Relaxed structures from a DFT study of I on Se's site at the coherent twin boundary on (111) in ZnSe (F-43m)

They can include metastable forms and reference structures, such as a clean host or a free molecule. Learned potentials proposed many of the starting structures, and made any amorphous part.

A guest at one site (ISe119Zn120, charge +1), relaxed in r2SCAN:
240
Lattice="12.0207 -6.9402 0 0 13.8803 0 0 0 32.7394" pbc="T T T"
Se 6.008 -3.47 2.433
Se 10.004 -3.463 2.42
Se 4.008 -0.001 2.428
Se 8.012 0.002 2.433
Se 2.004 3.471 2.428
Se 6.024 3.477 2.42
Se 10.02 3.471 2.433
Se -0.001 6.937 2.433
Se 4.008 6.937 2.433
Se 8.016 6.942 2.433
Se 2.004 10.395 2.42
Se -0.001 13.879 2.428
Zn 12.005 -4.618 3.2
Zn 6.012 -1.158 3.237
Zn 10.015 -1.154 3.237
Zn 4.023 2.323 3.2
Zn 8.018 2.314 3.237
Zn 12.019 2.309 3.237
Zn 2.004 5.785 3.237
Zn 6.013 5.786 3.237
Zn 10.016 5.782 3.237
Zn 4.009 9.25 3.237
Zn 8.01 9.254 3.237
Zn 2.004 12.705 3.2
Se 8.01 -4.623 5.701
Se 11.988 -4.608 5.675
Se 6.013 -1.158 5.705
Se 10.012 -1.155 5.701
Se 4.04 2.332 5.675
Se 8.018 2.318 5.701
Se 2.004 5.786 5.705
Se 6.016 5.785 5.701
Se 10.015 5.782 5.705
Se 0.002 9.248 5.701
Se 4.005 9.248 5.701
Se 2.004 12.685 5.675
Zn 2.004 1.157 6.192
Zn 8.016 -2.314 6.529
Zn 12.018 -2.295 6.512
Zn 6.028 1.15 6.512
Zn 10.017 1.157 6.52
Zn 4.01 4.645 6.512
Zn 8.012 4.626 6.529
Zn 12.007 4.615 6.512
Zn 2.004 8.099 6.529
Zn 6.011 8.097 6.52
Zn 10 8.09 6.512
Zn 4.021 11.555 6.512
Se 8.011 -2.312 8.993
Se 12.009 -2.271 8.986
Se 6.052 1.146 8.985
I 2.003 1.157 8.992
Se 10.017 1.157 8.984
Se 8.016 4.628 8.993
Se 11.99 4.596 8.985
Se 4.018 4.669 8.985
Se 2.003 8.094 8.993
Se 6.01 8.097 8.984
Se 9.975 8.086 8.986
Se 4.038 11.536 8.985
Zn 6.021 -1.163 9.845
Zn 9.992 -1.134 9.831
Zn 8.046 2.324 9.831
Zn 12.014 2.28 9.831
Zn 2.003 5.796 9.845
Zn 6.035 5.806 9.83
Zn 10.006 5.777 9.845
Zn 4.014 9.221 9.831
Zn 7.982 9.264 9.831
Zn 11.751 -4.471 9.932
Zn 4.276 2.469 9.932
Zn 2.004 12.412 9.932
Se 8.012 -4.626 12.276
Se 12.008 -4.62 12.319
Se 6.019 -1.162 12.281
Se 10.015 -1.155 12.276
Se 4.019 2.321 12.319
Se 8.016 2.314 12.276
Se 2.003 5.793 12.281
Se 6.012 5.785 12.276
Se 10.009 5.779 12.281
Se 0 9.252 12.276
Se 4.007 9.252 12.276
Se 2.004 12.71 12.318
Zn 9.991 -3.455 13.135
Zn 4.031 -0.014 13.114
Zn 8.019 0.005 13.111
Zn 12.014 0.002 13.111
Zn 2.003 3.498 13.114
Zn 6.037 3.485 13.135
Zn 10.019 3.463 13.111
Zn 4.014 6.943 13.111
Zn 8.008 6.945 13.111
Zn 11.997 6.926 13.114
Zn 2.003 10.38 13.135
Zn 6.009 10.403 13.111
Se 6.01 -3.471 15.551
Se 10.012 -3.467 15.567
Se -0.001 0 15.552
Se 4.008 0 15.552
Se 8.014 0.001 15.551
Se 2.004 3.471 15.552
Se 6.016 3.473 15.567
Se 10.018 3.47 15.551
Se -0.001 6.94 15.551
Se 4.008 6.94 15.551
Se 8.014 6.941 15.552
Se 2.003 10.404 15.567
Zn 4.009 -2.315 16.38
Zn 8.007 -2.309 16.384
Zn 2.003 1.157 16.377
Zn 6.013 1.156 16.38
Zn 10.017 1.157 16.379
Zn 0 4.63 16.38
Zn 4.007 4.63 16.38
Zn 8.021 4.631 16.384
Zn 12.018 4.625 16.38
Zn 2.003 8.089 16.384
Zn 6.01 8.097 16.379
Zn 10.015 8.096 16.38
Se 10.017 -5.784 18.822
Se 4.007 -2.313 18.822
Se 8.012 -2.313 18.825
Se 2.004 1.157 18.819
Se 6.01 1.156 18.822
Se 10.017 1.157 18.821
Se 0.001 4.627 18.822
Se 4.006 4.627 18.822
Se 8.016 4.628 18.825
Se 2.004 8.095 18.825
Se 6.01 8.097 18.821
Se 0 11.567 18.822
Zn 8.014 -4.627 19.642
Zn 2.004 -1.157 19.642
Zn 6.009 -1.156 19.646
Zn 10.017 -1.157 19.642
Zn 0 2.313 19.642
Zn 4.007 2.313 19.642
Zn 8.014 2.313 19.642
Zn 2.003 5.782 19.646
Zn 6.01 5.784 19.642
Zn 10.018 5.784 19.646
Zn 0 9.253 19.642
Zn 4.007 9.253 19.642
Se 8.014 -4.627 22.088
Se 2.004 -1.157 22.088
Se 6.01 -1.157 22.091
Se 10.017 -1.157 22.088
Se 0 2.313 22.088
Se 4.007 2.313 22.088
Se 8.014 2.313 22.088
Se 2.004 5.783 22.091
Se 6.01 5.783 22.088
Se 10.018 5.783 22.091
Se 0 9.253 22.088
Se 4.007 9.253 22.088
Zn 6.01 -3.471 22.911
Zn 10.017 -3.471 22.911
Zn 0.001 0 22.911
Zn 4.006 0 22.911
Zn 8.014 0 22.911
Zn 2.004 3.469 22.911
Zn 6.01 3.47 22.911
Zn 10.017 3.469 22.911
Zn 0 6.94 22.911
Zn 4.007 6.94 22.911
Zn 8.014 6.94 22.911
Zn 2.004 10.41 22.911
Se 6.01 -3.471 25.367
Se 10.017 -3.471 25.367
Se 0.001 0 25.366
Se 4.007 0 25.366
Se 8.014 0 25.367
Se 2.004 3.469 25.366
Se 6.011 3.47 25.367
Se 10.017 3.469 25.367
Se 0 6.94 25.367
Se 4.007 6.94 25.367
Se 8.014 6.94 25.367
Se 2.004 10.41 25.367
Zn 8.014 -4.627 26.181
Zn 2.004 -1.157 26.181
Zn 6.01 -1.157 26.179
Zn 10.017 -1.157 26.181
Zn 0 2.313 26.181
Zn 4.007 2.313 26.181
Zn 8.014 2.313 26.181
Zn 2.004 5.783 26.179
Zn 6.011 5.783 26.181
Zn 10.018 5.783 26.179
Zn 0 9.253 26.181
Zn 4.007 9.253 26.181
Se 8.013 -4.627 28.635
Se 2.004 -1.157 28.635
Se 6.01 -1.157 28.633
Se 10.017 -1.157 28.635
Se 0 2.313 28.635
Se 4.007 2.313 28.635
Se 8.015 2.313 28.635
Se 2.004 5.782 28.633
Se 6.011 5.783 28.635
Se 10.018 5.783 28.633
Se 0 9.252 28.635
Se 4.007 9.252 28.635
Zn 10.017 -5.784 29.442
Zn 4.007 -2.314 29.442
Zn 8.012 -2.313 29.441
Zn 2.004 1.156 29.442
Zn 6.011 1.156 29.442
Zn 10.017 1.156 29.445
Zn 0 4.627 29.442
Zn 4.007 4.627 29.442
Zn 8.016 4.627 29.441
Zn 2.004 8.095 29.441
Zn 6.011 8.096 29.445
Zn 0 11.566 29.442
Se 10.017 -5.783 31.901
Se 4.007 -2.315 31.901
Se 8.01 -2.311 31.899
Se 2.004 1.156 31.902
Se 6.011 1.157 31.901
Se 10.017 1.156 31.904
Se 0 4.627 31.901
Se 4.008 4.627 31.901
Se 8.018 4.629 31.899
Se 2.004 8.091 31.899
Se 6.011 8.096 31.904
Se 0 11.566 31.901
Zn 6.01 -3.471 32.709
Zn 10.013 -3.468 32.697
Zn 4.008 -0.001 32.703
Zn 8.014 0.001 32.709
Zn 2.004 3.471 32.703
Zn 6.015 3.472 32.697
Zn 10.018 3.47 32.709
Zn 0 6.939 32.709
Zn 4.008 6.939 32.709
Zn 8.014 6.941 32.709
Zn 2.004 10.405 32.697
Zn -0.001 13.879 32.703

A guest at one site (ISe119Zn120, charge +1), relaxed in r2SCAN:
240
Lattice="12.0207 -6.9402 0 0 13.8803 0 0 0 32.7394" pbc="T T T"
Se 6.011 -3.472 2.431
Se 10.017 -3.47 2.431
Se 4.007 -0.04 2.404
Se 8.025 -0.006 2.429
Se 1.969 3.49 2.404
Se 6.045 3.49 2.404
Se 10.019 3.47 2.431
Se -0.001 6.94 2.431
Se 8.015 6.94 2.431
Se 12.011 6.934 2.429
Se 4.007 6.952 2.429
Se 2.004 10.409 2.431
Zn 4.007 2.313 2.909
Zn 8.014 -4.627 3.242
Zn 12.004 -4.645 3.236
Zn 6.035 -1.162 3.236
Zn 8.031 2.295 3.236
Zn 2.011 5.807 3.236
Zn 6.003 5.807 3.236
Zn 0 9.253 3.242
Zn 1.98 12.718 3.236
Zn 10.027 -1.163 3.255
Zn 10.008 5.778 3.255
Zn 4.007 9.264 3.255
Se 8.014 -4.627 5.7
Se 11.979 -4.614 5.703
Se 6.021 -1.2 5.703
Se 10.021 -1.159 5.713
I 4.007 2.313 5.704
Se 8.056 2.326 5.703
Se 1.972 5.813 5.703
Se 6.043 5.813 5.703
Se 10.014 5.781 5.713
Se 0 9.253 5.7
Se 4.007 9.257 5.713
Se 1.994 12.681 5.703
Zn 8.038 -2.337 6.55
Zn 12.01 -2.307 6.573
Zn 1.735 1.001 6.65
Zn 6.279 1.001 6.649
Zn 10.05 1.148 6.55
Zn 8.026 4.633 6.573
Zn 11.998 4.603 6.55
Zn 4.007 4.937 6.65
Zn 1.995 8.129 6.55
Zn 6.019 8.128 6.55
Zn 9.986 8.088 6.55
Zn 4.007 11.554 6.573
Se 4.007 -2.312 9.015
Se 8.019 -2.317 9.002
Se 1.984 1.145 9.042
Se 6.03 1.145 9.042
Se 10.023 1.154 9.002
Se 0.002 4.626 9.015
Se 4.007 4.649 9.042
Se 8.012 4.626 9.015
Se 12.016 4.624 9.002
Se 2.003 8.102 9.002
Se 6.011 8.102 9.002
Se 10.012 8.094 9.002
Zn 8.014 -4.627 9.839
Zn 10.015 -1.156 9.84
Zn 4.007 2.313 9.822
Zn 10.019 5.784 9.84
Zn 0 9.253 9.839
Zn 4.007 9.251 9.839
Zn 11.994 -4.621 9.857
Zn 6.019 -1.183 9.857
Zn 8.041 2.319 9.857
Zn 1.985 5.803 9.857
Zn 6.029 5.803 9.857
Zn 1.996 12.697 9.857
Se 8.014 -4.627 12.279
Se 12.016 -4.627 12.291
Se 6.013 -1.161 12.291
Se 10.017 -1.157 12.28
Se 4.007 2.314 12.263
Se 8.019 2.313 12.291
Se 2.001 5.787 12.291
Se 6.013 5.787 12.291
Se 10.018 5.784 12.28
Se 0 9.254 12.279
Se 4.007 9.253 12.28
Se 2.001 12.72 12.291
Zn 10.012 -3.467 13.111
Zn 4.007 0 13.103
Zn 8.018 -0.002 13.111
Zn 12.016 0.003 13.111
Zn 2.003 3.47 13.103
Zn 6.011 3.47 13.103
Zn 10.023 3.473 13.111
Zn 4.007 6.944 13.11
Zn 8.019 6.943 13.111
Zn 12.017 6.938 13.111
Zn 2.003 10.404 13.111
Zn 6.011 10.404 13.111
Se 4.007 0.002 15.546
Se 2.005 3.469 15.546
Se 6.009 3.469 15.546
Se 6.011 -3.471 15.552
Se 10.016 -3.469 15.552
Se 0 0 15.552
Se 8.014 0 15.552
Se 10.018 3.471 15.552
Se -0.001 6.941 15.552
Se 4.007 6.941 15.552
Se 8.015 6.941 15.552
Se 2.003 10.41 15.552
Zn 10.017 -5.783 16.373
Zn 4.007 -2.312 16.369
Zn 8.013 -2.313 16.373
Zn 2.004 1.157 16.37
Zn 6.01 1.157 16.37
Zn 10.017 1.157 16.373
Zn 0.001 4.626 16.369
Zn 4.007 4.627 16.37
Zn 8.013 4.626 16.369
Zn 2.003 8.097 16.373
Zn 6.011 8.097 16.373
Zn 0 11.567 16.373
Se 10.017 -5.783 18.819
Se 4.007 -2.312 18.816
Se 8.014 -2.313 18.819
Se 2.004 1.157 18.816
Se 6.01 1.157 18.816
Se 10.017 1.157 18.819
Se 0.001 4.627 18.816
Se 4.007 4.627 18.816
Se 8.013 4.627 18.816
Se 2.003 8.097 18.819
Se 6.01 8.097 18.819
Se 0 11.567 18.819
Zn 8.014 -4.626 19.635
Zn 2.004 -1.156 19.633
Zn 6.01 -1.156 19.634
Zn 10.018 -1.157 19.633
Zn 0 2.314 19.634
Zn 4.007 2.314 19.633
Zn 8.013 2.314 19.633
Zn 2.003 5.783 19.633
Zn 6.01 5.783 19.633
Zn 10.016 5.783 19.633
Zn 0 9.254 19.635
Zn 4.007 9.255 19.633
Se 8.014 -4.626 22.085
Se 2.004 -1.156 22.083
Se 6.01 -1.156 22.083
Se 10.018 -1.156 22.084
Se 0 2.314 22.083
Se 4.007 2.314 22.084
Se 8.014 2.314 22.083
Se 2.003 5.784 22.083
Se 6.01 5.784 22.083
Se 10.017 5.784 22.084
Se 0 9.254 22.085
Se 4.007 9.255 22.084
Zn 6.01 -3.469 22.902
Zn 10.017 -3.47 22.902
Zn 0 0.001 22.9
Zn 4.007 0.001 22.902
Zn 8.014 0.001 22.9
Zn 2.004 3.47 22.902
Zn 6.01 3.47 22.902
Zn 10.017 3.47 22.902
Zn 0 6.941 22.902
Zn 4.007 6.941 22.9
Zn 8.014 6.941 22.902
Zn 2.003 10.411 22.902
Se 6.01 -3.47 25.362
Se 10.017 -3.469 25.362
Se 0.001 0.001 25.36
Se 4.007 0.001 25.362
Se 8.013 0.001 25.36
Se 2.003 3.471 25.362
Se 6.01 3.471 25.362
Se 10.017 3.471 25.362
Se 0 6.941 25.362
Se 4.007 6.94 25.36
Se 8.014 6.941 25.362
Se 2.003 10.41 25.362
Zn 8.014 -4.626 26.173
Zn 2.003 -1.156 26.171
Zn 6.011 -1.156 26.171
Zn 10.016 -1.155 26.17
Zn 0 2.314 26.171
Zn 4.007 2.314 26.172
Zn 8.014 2.314 26.171
Zn 2.004 5.784 26.171
Zn 6.01 5.784 26.171
Zn 10.019 5.785 26.17
Zn 0 9.254 26.173
Zn 4.007 9.252 26.17
Se 8.014 -4.626 28.631
Se 2.004 -1.157 28.629
Se 6.011 -1.157 28.629
Se 10.013 -1.154 28.628
Se 0 2.314 28.629
Se 4.007 2.314 28.631
Se 8.014 2.314 28.629
Se 2.003 5.784 28.629
Se 6.011 5.784 28.629
Se 10.022 5.786 28.628
Se 4.007 9.249 28.628
Se 0 9.254 28.631
Zn 10.017 -5.782 29.437
Zn 8.013 -2.314 29.436
Zn 12.017 -2.311 29.425
Zn 2.003 1.156 29.432
Zn 6.012 1.156 29.432
Zn 10.018 1.158 29.436
Zn 4.007 4.628 29.432
Zn 8.018 4.63 29.425
Zn 2.003 8.097 29.437
Zn 6.011 8.097 29.436
Zn 0.001 11.567 29.436
Zn 4.007 11.562 29.425
Se 10.018 -5.782 31.9
Se 8.012 -2.314 31.9
Se 12.008 -2.306 31.887
Se 2.002 1.156 31.897
Se 6.012 1.156 31.897
Se 10.017 1.159 31.9
Se 4.007 4.628 31.897
Se 8.027 4.634 31.887
Se 2.002 8.096 31.9
Se 6.012 8.096 31.9
Se 0.002 11.566 31.9
Se 4.007 11.552 31.887
Zn 10.015 -3.47 32.706
Zn 4.007 -0.019 32.669
Zn 8.017 -0.002 32.7
Zn 12.019 0.003 32.706
Zn 1.987 3.48 32.669
Zn 6.027 3.48 32.669
Zn 10.021 3.47 32.706
Zn 4.007 6.943 32.7
Zn 8.016 6.943 32.706
Zn 12.018 6.939 32.7
Zn 2.002 10.408 32.706
Zn 6.012 10.408 32.706

A guest at one site (ISe119Zn120, charge +1), relaxed in r2SCAN:
240
Lattice="12.0207 -6.9402 0 0 13.8803 0 0 0 32.7394" pbc="T T T"
Se 10.015 -3.469 2.432
Se 0.001 0 2.432
Se 4.007 0 2.435
Se 8.014 0 2.432
Se 12.018 0.001 2.432
Se 2.004 3.47 2.435
Se 6.011 3.47 2.435
Se 10.02 3.471 2.432
Se 4.007 6.939 2.432
Se 8.017 6.941 2.432
Se 2.004 10.407 2.432
Se 6.011 10.407 2.432
Zn 8.014 -4.627 3.241
Zn 12.018 -4.626 3.232
Zn 6.011 -1.161 3.232
Zn 10.017 -1.156 3.239
Zn 4.007 2.313 3.239
Zn 8.018 2.314 3.232
Zn 2.001 5.785 3.232
Zn 6.014 5.785 3.232
Zn 10.019 5.784 3.239
Zn 0 9.253 3.241
Zn 4.007 9.252 3.239
Zn 2.003 12.72 3.232
Se 8.014 -4.627 5.703
Se 12.013 -4.623 5.695
Se 6.012 -1.166 5.695
Se 10.015 -1.156 5.702
Se 4.007 2.313 5.709
Se 8.023 2.317 5.695
Se 1.996 5.789 5.695
Se 6.018 5.789 5.695
Se 10.02 5.785 5.702
Se 0 9.253 5.703
Se 4.007 9.25 5.702
Se 2.003 12.714 5.695
Zn 8.016 -2.316 6.515
Zn 12.018 -2.312 6.507
Zn 1.987 1.147 6.479
Zn 6.028 1.147 6.479
Zn 10.02 1.156 6.515
Zn 4.007 4.646 6.479
Zn 8.018 4.628 6.507
Zn 12.019 4.625 6.515
Zn 2.003 8.099 6.515
Zn 6.011 8.099 6.515
Zn 10.015 8.096 6.515
Zn 4.007 11.563 6.507
Se 10.017 -5.784 8.986
Se 8.014 -2.315 8.986
Se 12.011 -2.308 8.981
Se 1.967 1.135 8.96
Se 6.047 1.135 8.961
Se 10.019 1.157 8.986
Se 8.025 4.632 8.981
Se 4.007 4.668 8.96
Se 2.003 8.097 8.986
Se 6.012 8.097 8.986
Se 0 11.565 8.986
Se 4.007 11.555 8.981
Zn 4.007 2.313 9.458
Zn 8.014 -4.627 9.799
Zn 12.004 -4.608 9.792
Zn 6.003 -1.181 9.792
Zn 10.008 -1.152 9.808
Zn 8.031 2.332 9.792
Zn 1.979 5.788 9.793
Zn 6.036 5.788 9.792
Zn 10.027 5.789 9.808
Zn 4.007 9.242 9.808
Zn 0 9.253 9.799
Zn 2.012 12.699 9.792
Se 8.014 -4.627 12.257
Se 11.979 -4.638 12.258
Se 6.041 -1.188 12.258
Se 10.015 -1.155 12.265
I 4.007 2.313 12.261
Se 8.056 2.302 12.258
Se 1.992 5.825 12.258
Se 6.022 5.824 12.258
Se 10.02 5.785 12.265
Se 0 9.253 12.257
Se 4.007 9.25 12.265
Se 1.973 12.692 12.258
Zn 9.985 -3.46 13.101
Zn 8.025 -0.007 13.116
Zn 11.996 0.022 13.101
Zn 10.049 3.48 13.101
Zn 12.01 6.933 13.116
Zn 4.007 6.953 13.116
Zn 8.039 6.962 13.101
Zn 1.997 10.377 13.101
Zn 6.018 10.377 13.101
Zn 4.007 -0.308 13.203
Zn 1.738 3.623 13.204
Zn 6.277 3.623 13.203
Se 10.016 -3.469 15.547
Se 12.019 0.001 15.547
Se 10.02 3.471 15.547
Se 8.016 6.941 15.547
Se 2.004 10.408 15.547
Se 6.011 10.408 15.547
Se 4.007 -0.014 15.591
Se 8.022 -0.005 15.552
Se 1.992 3.477 15.591
Se 6.023 3.477 15.591
Se 4.007 6.949 15.552
Se 12.013 6.935 15.552
Zn 10.012 -5.779 16.382
Zn 8.012 -2.321 16.382
Zn 11.995 -2.299 16.406
Zn 1.98 1.143 16.386
Zn 6.034 1.143 16.386
Zn 10.023 1.161 16.382
Zn 8.04 4.642 16.406
Zn 4.007 4.654 16.386
Zn 1.997 8.099 16.382
Zn 6.018 8.098 16.382
Zn 4.007 11.537 16.406
Zn 0.002 11.56 16.382
Se 10.017 -5.783 18.823
Se 8.013 -2.314 18.823
Se 12.016 -2.311 18.839
Se 2.003 1.156 18.824
Se 6.011 1.156 18.824
Se 10.018 1.157 18.823
Se 4.007 4.627 18.824
Se 8.019 4.63 18.838
Se 2.003 8.096 18.823
Se 6.012 8.096 18.823
Se 0.001 11.566 18.823
Se 4.007 11.56 18.839
Zn 8.014 -4.627 19.65
Zn 4.007 2.313 19.648
Zn 0 9.253 19.65
Zn 12.018 -4.628 19.652
Zn 6.013 -1.159 19.652
Zn 10.011 -1.153 19.655
Zn 8.017 2.312 19.652
Zn 2.003 5.786 19.652
Zn 6.011 5.786 19.652
Zn 10.024 5.787 19.655
Zn 4.007 9.245 19.655
Zn 2.001 12.721 19.652
Se 8.014 -4.627 22.092
Se 2.003 -1.157 22.093
Se 6.011 -1.157 22.093
Se 10.016 -1.156 22.096
Se 0 2.312 22.093
Se 4.007 2.313 22.09
Se 8.014 2.312 22.093
Se 2.004 5.783 22.093
Se 6.01 5.783 22.093
Se 10.019 5.784 22.096
Se 0 9.253 22.092
Se 4.007 9.251 22.096
Zn 6.011 -3.471 22.919
Zn 10.017 -3.471 22.919
Zn 0.001 0 22.922
Zn 4.007 0 22.918
Zn 8.013 0 22.922
Zn 2.004 3.47 22.918
Zn 6.011 3.47 22.918
Zn 10.018 3.47 22.919
Zn 0 6.94 22.919
Zn 4.007 6.939 22.922
Zn 8.014 6.94 22.919
Zn 2.003 10.41 22.919
Se 6.011 -3.47 25.371
Se 10.018 -3.471 25.371
Se 0.001 0 25.373
Se 4.007 0 25.37
Se 8.014 0 25.373
Se 2.004 3.47 25.37
Se 6.01 3.47 25.37
Se 10.017 3.47 25.371
Se 0 6.94 25.371
Se 4.007 6.939 25.373
Se 8.014 6.94 25.371
Se 2.004 10.41 25.371
Zn 8.014 -4.627 26.189
Zn 2.004 -1.157 26.19
Zn 6.01 -1.157 26.19
Zn 10.018 -1.157 26.19
Zn 0 2.314 26.19
Zn 4.007 2.313 26.189
Zn 8.014 2.314 26.19
Zn 2.003 5.783 26.19
Zn 6.011 5.783 26.19
Zn 10.017 5.783 26.19
Zn 0 9.253 26.189
Zn 4.007 9.254 26.19
Se 8.014 -4.627 28.639
Se 2.004 -1.157 28.639
Se 6.01 -1.157 28.639
Se 10.018 -1.157 28.639
Se 0.001 2.313 28.639
Se 4.007 2.313 28.639
Se 8.014 2.313 28.639
Se 2.004 5.783 28.639
Se 6.011 5.783 28.639
Se 10.017 5.783 28.639
Se 0 9.253 28.639
Se 4.007 9.253 28.639
Zn 10.018 -5.784 29.45
Zn 4.007 -2.314 29.452
Zn 8.014 -2.314 29.45
Zn 2.004 1.156 29.451
Zn 6.011 1.156 29.451
Zn 10.017 1.156 29.45
Zn 0 4.626 29.452
Zn 4.007 4.626 29.451
Zn 8.014 4.626 29.452
Zn 2.004 8.096 29.45
Zn 6.011 8.096 29.45
Zn 0.001 11.567 29.45
Se 10.018 -5.783 31.905
Se 4.007 -2.314 31.907
Se 8.013 -2.314 31.905
Se 2.004 1.156 31.906
Se 6.011 1.156 31.906
Se 10.017 1.157 31.905
Se 0.001 4.626 31.907
Se 4.007 4.626 31.906
Se 8.014 4.626 31.907
Se 2.004 8.096 31.905
Se 6.011 8.096 31.905
Se 0.001 11.567 31.905
Zn 6.011 -3.472 32.713
Zn 10.017 -3.47 32.713
Zn 0 0 32.713
Zn 4.007 0 32.714
Zn 8.014 0 32.713
Zn 2.004 3.469 32.714
Zn 6.01 3.469 32.714
Zn 10.019 3.47 32.713
Zn -0.001 6.94 32.713
Zn 4.007 6.94 32.713
Zn 8.015 6.94 32.713
Zn 2.004 10.409 32.713
